Relaxed crystal structures

Sr2Ni5Zn12 (R-3m), relaxed in r2SCAN:
{"group": "R-3m", "cell": {"a": 8.916, "c": 12.621}, "sites": [["Sr", "6c", 0, 0, 0.345], ["Ni", "6c", 0, 0, 0.0978], ["Ni", "9d", 0.5, 0, 0.5], ["Zn", "18f", 0.2794, 0, 0], ["Zn", "18h", 0.1525, 0.8475, 0.1815]]}

Sr3CuZn3 (Imm2), relaxed in r2SCAN:
{"group": "Imm2", "cell": {"a": 4.487, "b": 4.426, "c": 19.79}, "sites": [["Sr", "2b", 0, 0.5, 0], ["Sr", "2a", 0, 0, 0.1778], ["Sr", "2a", 0, 0, 0.8146], ["Cu", "2b", 0, 0.5, 0.5634], ["Zn", "2b", 0, 0.5, 0.4372], ["Zn", "2a", 0, 0, 0.6253], ["Zn", "2a", 0, 0, 0.3674]]}

Sr2Zn5Ga3 (P-4m2), relaxed in r2SCAN:
{"group": "P-4m2", "cell": {"a": 4.35, "c": 10.655}, "sites": [["Sr", "2g", 0, 0.5, 0.2489], ["Zn", "1a", 0, 0, 0], ["Zn", "1b", 0.5, 0.5, 0], ["Zn", "1c", 0.5, 0.5, 0.5], ["Zn", "2g", 0, 0.5, 0.8752], ["Ga", "1d", 0, 0, 0.5], ["Ga", "2g", 0, 0.5, 0.636]]}

SrAcZn2 (Fm-3m), relaxed in r2SCAN:
{"group": "Fm-3m", "cell": {"a": 7.78}, "sites": [["Sr", "4a", 0, 0, 0], ["Ac", "4b", 0.5, 0.5, 0.5], ["Zn", "8c", 0.25, 0.25, 0.25]]}

Sr3Zn4Ga4 (Immm), relaxed in r2SCAN:
{"group": "Immm", "cell": {"a": 4.361, "b": 4.417, "c": 26.065}, "sites": [["Sr", "2a", 0, 0, 0], ["Sr", "4j", 0.5, 0, 0.349], ["Zn", "4i", 0, 0, 0.2503], ["Zn", "4j", 0.5, 0, 0.0977], ["Ga", "4i", 0, 0, 0.45], ["Ga", "4j", 0.5, 0, 0.1961]]}

Sr2Zn5Ga3 (P4mm), relaxed in r2SCAN:
{"group": "P4mm", "cell": {"a": 4.332, "c": 10.713}, "sites": [["Sr", "1a", 0, 0, 0], ["Sr", "1b", 0.5, 0.5, 0.4996], ["Zn", "2c", 0.5, 0, 0.2493], ["Zn", "2c", 0.5, 0, 0.7501], ["Zn", "1a", 0, 0, 0.3789], ["Ga", "1a", 0, 0, 0.6184], ["Ga", "1b", 0.5, 0.5, 0.8807], ["Ga", "1b", 0.5, 0.5, 0.1217]]}
